Relaxed structures from a DFT study of CH4 adsorbed on bare Mo(110)

They can include metastable forms and reference structures, such as a clean host or a free molecule. Learned potentials proposed many of the starting structures, and made any amorphous part.

A slab (CH4Mo64), relaxed in r2SCAN+rVV10 with the first 32 atoms held:
69
Lattice="10.8912 0 0 -3.6304 10.2683 0 0 0 24" pbc="T T F"
Mo 0.908 1.284 5
Mo 3.63 1.284 5
Mo 6.353 1.284 5
Mo 9.076 1.284 5
Mo 0 3.851 5
Mo 2.723 3.851 5
Mo 5.446 3.851 5
Mo 8.168 3.851 5
Mo -0.908 6.418 5
Mo 1.815 6.418 5
Mo 4.538 6.418 5
Mo 7.261 6.418 5
Mo -1.815 8.985 5
Mo 0.908 8.985 5
Mo 3.63 8.985 5
Mo 6.353 8.985 5
Mo 0 0 7.223
Mo 2.723 0 7.223
Mo 5.446 0 7.223
Mo 8.168 0 7.223
Mo -0.908 2.567 7.223
Mo 1.815 2.567 7.223
Mo 4.538 2.567 7.223
Mo 7.261 2.567 7.223
Mo -1.815 5.134 7.223
Mo 0.908 5.134 7.223
Mo 3.63 5.134 7.223
Mo 6.353 5.134 7.223
Mo -2.723 7.701 7.223
Mo 0 7.701 7.223
Mo 2.723 7.701 7.223
Mo 5.446 7.701 7.223
Mo 0.91 1.287 9.457
Mo 3.631 1.283 9.454
Mo 6.355 1.283 9.45
Mo 9.077 1.283 9.455
Mo 8.169 3.849 9.45
Mo -0.001 3.851 9.454
Mo 2.724 3.853 9.458
Mo 5.439 3.855 9.458
Mo -0.909 6.419 9.45
Mo 1.822 6.413 9.458
Mo 4.536 6.415 9.458
Mo 7.262 6.417 9.454
Mo -1.816 8.985 9.455
Mo 0.906 8.985 9.45
Mo 3.629 8.985 9.454
Mo 6.351 8.981 9.457
Mo 0 0 11.592
Mo 5.446 0 11.588
Mo 8.169 0.003 11.588
Mo 1.808 2.557 11.583
Mo 4.542 2.551 11.571
Mo 7.261 2.567 11.586
Mo 9.981 2.565 11.588
Mo -1.815 5.134 11.588
Mo 0.892 5.132 11.572
Mo 3.63 5.134 11.65
Mo 6.369 5.136 11.572
Mo -2.72 7.703 11.588
Mo 0 7.701 11.586
Mo 2.719 7.717 11.572
Mo 5.453 7.711 11.583
Mo -0.909 10.265 11.588
H 4.372 4.609 13.976
H 2.885 5.664 13.983
C 3.631 5.136 14.596
H 3.112 4.399 15.206
H 4.155 5.87 15.205

A slab (CH4Mo64), relaxed in r2SCAN+rVV10 with the first 32 atoms held:
69
Lattice="10.8912 0 0 -3.6304 10.2683 0 0 0 24" pbc="T T F"
Mo 0.908 1.284 5
Mo 3.63 1.284 5
Mo 6.353 1.284 5
Mo 9.076 1.284 5
Mo 0 3.851 5
Mo 2.723 3.851 5
Mo 5.446 3.851 5
Mo 8.168 3.851 5
Mo -0.908 6.418 5
Mo 1.815 6.418 5
Mo 4.538 6.418 5
Mo 7.261 6.418 5
Mo -1.815 8.985 5
Mo 0.908 8.985 5
Mo 3.63 8.985 5
Mo 6.353 8.985 5
Mo 0 0 7.223
Mo 2.723 0 7.223
Mo 5.446 0 7.223
Mo 8.168 0 7.223
Mo -0.908 2.567 7.223
Mo 1.815 2.567 7.223
Mo 4.538 2.567 7.223
Mo 7.261 2.567 7.223
Mo -1.815 5.134 7.223
Mo 0.908 5.134 7.223
Mo 3.63 5.134 7.223
Mo 6.353 5.134 7.223
Mo -2.723 7.701 7.223
Mo 0 7.701 7.223
Mo 2.723 7.701 7.223
Mo 5.446 7.701 7.223
Mo 0.91 1.287 9.457
Mo 3.631 1.283 9.454
Mo 6.355 1.283 9.45
Mo 9.077 1.283 9.455
Mo 8.169 3.849 9.45
Mo -0.001 3.851 9.454
Mo 2.724 3.853 9.458
Mo 5.439 3.855 9.458
Mo -0.909 6.419 9.45
Mo 1.822 6.413 9.458
Mo 4.537 6.415 9.458
Mo 7.262 6.417 9.454
Mo -1.816 8.985 9.455
Mo 0.906 8.985 9.45
Mo 3.629 8.985 9.454
Mo 6.351 8.981 9.457
Mo 0 0 11.592
Mo 5.446 0 11.588
Mo 8.169 0.003 11.588
Mo 1.808 2.557 11.582
Mo 4.542 2.551 11.572
Mo 7.261 2.567 11.586
Mo 9.981 2.565 11.588
Mo -1.815 5.134 11.588
Mo 0.892 5.132 11.572
Mo 3.63 5.134 11.649
Mo 6.369 5.136 11.572
Mo -2.72 7.703 11.588
Mo 0 7.701 11.586
Mo 2.719 7.717 11.572
Mo 5.453 7.711 11.583
Mo -0.908 10.265 11.588
H 4.376 4.606 13.982
H 2.888 5.659 13.981
C 3.629 5.13 14.598
H 3.107 4.392 15.203
H 4.148 5.864 15.212

A slab (CH4Mo64), relaxed in r2SCAN+rVV10 with the first 32 atoms held:
69
Lattice="10.8912 0 0 -3.6304 10.2683 0 0 0 24" pbc="T T F"
Mo 0.908 1.284 5
Mo 3.63 1.284 5
Mo 6.353 1.284 5
Mo 9.076 1.284 5
Mo 0 3.851 5
Mo 2.723 3.851 5
Mo 5.446 3.851 5
Mo 8.168 3.851 5
Mo -0.908 6.418 5
Mo 1.815 6.418 5
Mo 4.538 6.418 5
Mo 7.261 6.418 5
Mo -1.815 8.985 5
Mo 0.908 8.985 5
Mo 3.63 8.985 5
Mo 6.353 8.985 5
Mo 0 0 7.223
Mo 2.723 0 7.223
Mo 5.446 0 7.223
Mo 8.168 0 7.223
Mo -0.908 2.567 7.223
Mo 1.815 2.567 7.223
Mo 4.538 2.567 7.223
Mo 7.261 2.567 7.223
Mo -1.815 5.134 7.223
Mo 0.908 5.134 7.223
Mo 3.63 5.134 7.223
Mo 6.353 5.134 7.223
Mo -2.723 7.701 7.223
Mo 0 7.701 7.223
Mo 2.723 7.701 7.223
Mo 5.446 7.701 7.223
Mo 0.909 1.286 9.457
Mo 3.631 1.282 9.454
Mo 6.354 1.283 9.452
Mo 9.076 1.283 9.455
Mo 8.169 3.85 9.452
Mo -0.001 3.851 9.454
Mo 2.724 3.853 9.458
Mo 5.442 3.853 9.456
Mo -0.908 6.419 9.452
Mo 1.819 6.415 9.456
Mo 4.536 6.415 9.459
Mo 7.262 6.417 9.454
Mo -1.816 8.985 9.455
Mo 0.906 8.985 9.452
Mo 3.63 8.986 9.454
Mo 6.351 8.982 9.457
Mo 0 0 11.59
Mo 5.446 0 11.588
Mo 8.168 0.002 11.588
Mo 1.811 2.561 11.582
Mo 4.541 2.556 11.575
Mo 7.263 2.566 11.587
Mo 9.981 2.567 11.588
Mo -1.815 5.134 11.588
Mo 0.897 5.133 11.576
Mo 3.631 5.136 11.628
Mo 6.365 5.135 11.576
Mo -2.72 7.702 11.588
Mo -0.002 7.703 11.586
Mo 2.72 7.712 11.575
Mo 5.451 7.707 11.583
Mo -0.907 10.266 11.588
H 3.878 5.783 14.027
H 3.289 4.107 14.367
C 3.618 5.049 14.807
H 4.508 4.878 15.41
H 2.813 5.47 15.407

A slab (CH4Mo64), relaxed in r2SCAN+rVV10 with the first 32 atoms held:
69
Lattice="10.8912 0 0 -3.6304 10.2683 0 0 0 24" pbc="T T F"
Mo 0.908 1.284 5
Mo 3.63 1.284 5
Mo 6.353 1.284 5
Mo 9.076 1.284 5
Mo 0 3.851 5
Mo 2.723 3.851 5
Mo 5.446 3.851 5
Mo 8.168 3.851 5
Mo -0.908 6.418 5
Mo 1.815 6.418 5
Mo 4.538 6.418 5
Mo 7.261 6.418 5
Mo -1.815 8.985 5
Mo 0.908 8.985 5
Mo 3.63 8.985 5
Mo 6.353 8.985 5
Mo 0 0 7.223
Mo 2.723 0 7.223
Mo 5.446 0 7.223
Mo 8.168 0 7.223
Mo -0.908 2.567 7.223
Mo 1.815 2.567 7.223
Mo 4.538 2.567 7.223
Mo 7.261 2.567 7.223
Mo -1.815 5.134 7.223
Mo 0.908 5.134 7.223
Mo 3.63 5.134 7.223
Mo 6.353 5.134 7.223
Mo -2.723 7.701 7.223
Mo 0 7.701 7.223
Mo 2.723 7.701 7.223
Mo 5.446 7.701 7.223
Mo 0.91 1.287 9.457
Mo 3.631 1.283 9.454
Mo 6.355 1.283 9.45
Mo 9.077 1.283 9.455
Mo 8.169 3.849 9.45
Mo -0.001 3.851 9.455
Mo 2.724 3.853 9.459
Mo 5.439 3.855 9.458
Mo -0.908 6.419 9.45
Mo 1.822 6.413 9.458
Mo 4.536 6.415 9.458
Mo 7.262 6.417 9.454
Mo -1.816 8.985 9.455
Mo 0.906 8.985 9.45
Mo 3.629 8.985 9.454
Mo 6.351 8.982 9.457
Mo 0 0 11.592
Mo 5.446 0 11.588
Mo 8.169 0.003 11.588
Mo 1.808 2.557 11.583
Mo 4.542 2.551 11.572
Mo 7.261 2.567 11.586
Mo 9.981 2.565 11.588
Mo -1.815 5.134 11.588
Mo 0.892 5.133 11.572
Mo 3.631 5.134 11.649
Mo 6.369 5.136 11.572
Mo -2.72 7.703 11.588
Mo 0 7.701 11.586
Mo 2.719 7.716 11.572
Mo 5.453 7.711 11.583
Mo -0.908 10.265 11.588
H 4.372 4.606 13.985
H 2.892 5.668 13.99
C 3.636 5.139 14.605
H 3.114 4.409 15.22
H 4.165 5.873 15.209

A slab (CH4Mo64), relaxed in rev-vdW-DF2 with the first 32 atoms held:
69
Lattice="10.9054 0 0 -3.6351 10.2817 0 0 0 24.0312" pbc="T T F"
Mo 0.909 1.286 5.007
Mo 3.635 1.286 5.007
Mo 6.361 1.286 5.007
Mo 9.088 1.286 5.007
Mo 0 3.856 5.007
Mo 2.727 3.856 5.007
Mo 5.453 3.856 5.007
Mo 8.179 3.856 5.007
Mo -0.909 6.426 5.007
Mo 1.817 6.426 5.007
Mo 4.544 6.426 5.007
Mo 7.27 6.426 5.007
Mo -1.817 8.997 5.007
Mo 0.909 8.997 5.007
Mo 3.635 8.997 5.007
Mo 6.361 8.997 5.007
Mo 0 0 7.232
Mo 2.727 0 7.232
Mo 5.453 0 7.232
Mo 8.179 0 7.232
Mo -0.909 2.57 7.232
Mo 1.817 2.57 7.232
Mo 4.544 2.57 7.232
Mo 7.27 2.57 7.232
Mo -1.817 5.141 7.232
Mo 0.909 5.141 7.232
Mo 3.635 5.141 7.232
Mo 6.361 5.141 7.232
Mo -2.727 7.711 7.232
Mo 0 7.711 7.232
Mo 2.727 7.711 7.232
Mo 5.453 7.711 7.232
Mo 0.91 1.287 9.466
Mo 3.635 1.285 9.465
Mo 6.362 1.285 9.463
Mo 9.088 1.285 9.465
Mo -0.001 3.856 9.465
Mo 2.728 3.857 9.468
Mo 5.451 3.857 9.465
Mo 8.18 3.855 9.463
Mo -0.91 6.427 9.463
Mo 1.819 6.425 9.466
Mo 4.543 6.424 9.468
Mo 7.271 6.426 9.465
Mo -1.818 8.997 9.465
Mo 0.908 8.997 9.463
Mo 3.635 8.997 9.465
Mo 6.36 8.994 9.466
Mo 0 0 11.602
Mo 5.453 0 11.6
Mo 8.179 0.001 11.6
Mo 1.814 2.566 11.598
Mo 4.546 2.563 11.591
Mo 7.271 2.57 11.599
Mo 9.996 2.57 11.6
Mo -1.817 5.141 11.6
Mo 0.901 5.14 11.591
Mo 3.635 5.141 11.62
Mo 6.369 5.141 11.591
Mo -2.725 7.712 11.6
Mo 0 7.712 11.599
Mo 2.724 7.719 11.591
Mo 5.456 7.715 11.598
Mo -0.909 10.28 11.6
H 4.377 4.617 14.409
H 2.902 5.657 14.411
C 3.647 5.146 15.041
H 4.174 5.892 15.649
H 3.134 4.417 15.681

A slab (CH4Mo64), relaxed in vdW-DF2 with the first 32 atoms held:
69
Lattice="11.1831 0 0 -3.7277 10.5435 0 0 0 24.6432" pbc="T T F"
Mo 0.932 1.318 5.134
Mo 3.727 1.318 5.134
Mo 6.523 1.318 5.134
Mo 9.319 1.318 5.134
Mo 0 3.954 5.134
Mo 2.796 3.954 5.134
Mo 5.592 3.954 5.134
Mo 8.387 3.954 5.134
Mo -0.932 6.59 5.134
Mo 1.864 6.59 5.134
Mo 4.66 6.59 5.134
Mo 7.456 6.59 5.134
Mo -1.864 9.226 5.134
Mo 0.932 9.226 5.134
Mo 3.727 9.226 5.134
Mo 6.523 9.226 5.134
Mo 0 0 7.417
Mo 2.796 0 7.417
Mo 5.592 0 7.417
Mo 8.387 0 7.417
Mo -0.932 2.636 7.417
Mo 1.864 2.636 7.417
Mo 4.66 2.636 7.417
Mo 7.456 2.636 7.417
Mo -1.864 5.272 7.417
Mo 0.932 5.272 7.417
Mo 3.727 5.272 7.417
Mo 6.523 5.272 7.417
Mo -2.796 7.907 7.417
Mo 0 7.907 7.417
Mo 2.796 7.907 7.417
Mo 5.592 7.907 7.417
Mo 0.932 1.319 9.711
Mo 3.728 1.318 9.71
Mo 6.524 1.318 9.709
Mo 9.319 1.318 9.71
Mo 0 3.954 9.71
Mo 2.796 3.954 9.711
Mo 5.592 3.954 9.709
Mo 8.388 3.953 9.709
Mo -0.932 6.59 9.709
Mo 1.864 6.59 9.709
Mo 4.659 6.589 9.711
Mo 7.456 6.589 9.71
Mo -1.864 9.226 9.71
Mo 0.931 9.226 9.709
Mo 3.728 9.226 9.71
Mo 6.523 9.225 9.711
Mo 0 0 11.898
Mo 2.796 0 11.897
Mo 5.592 0 11.897
Mo 8.387 0 11.897
Mo -0.932 2.635 11.897
Mo 1.863 2.634 11.896
Mo 4.66 2.633 11.894
Mo 7.455 2.636 11.897
Mo -1.864 5.272 11.897
Mo 0.929 5.272 11.894
Mo 3.728 5.272 11.899
Mo 6.526 5.272 11.894
Mo -2.796 7.908 11.897
Mo 0 7.908 11.897
Mo 2.795 7.91 11.894
Mo 5.592 7.909 11.896
H 4.482 4.732 15.265
H 3.028 5.761 15.268
C 3.754 5.244 15.896
H 3.238 4.513 16.518
H 4.268 5.969 16.527
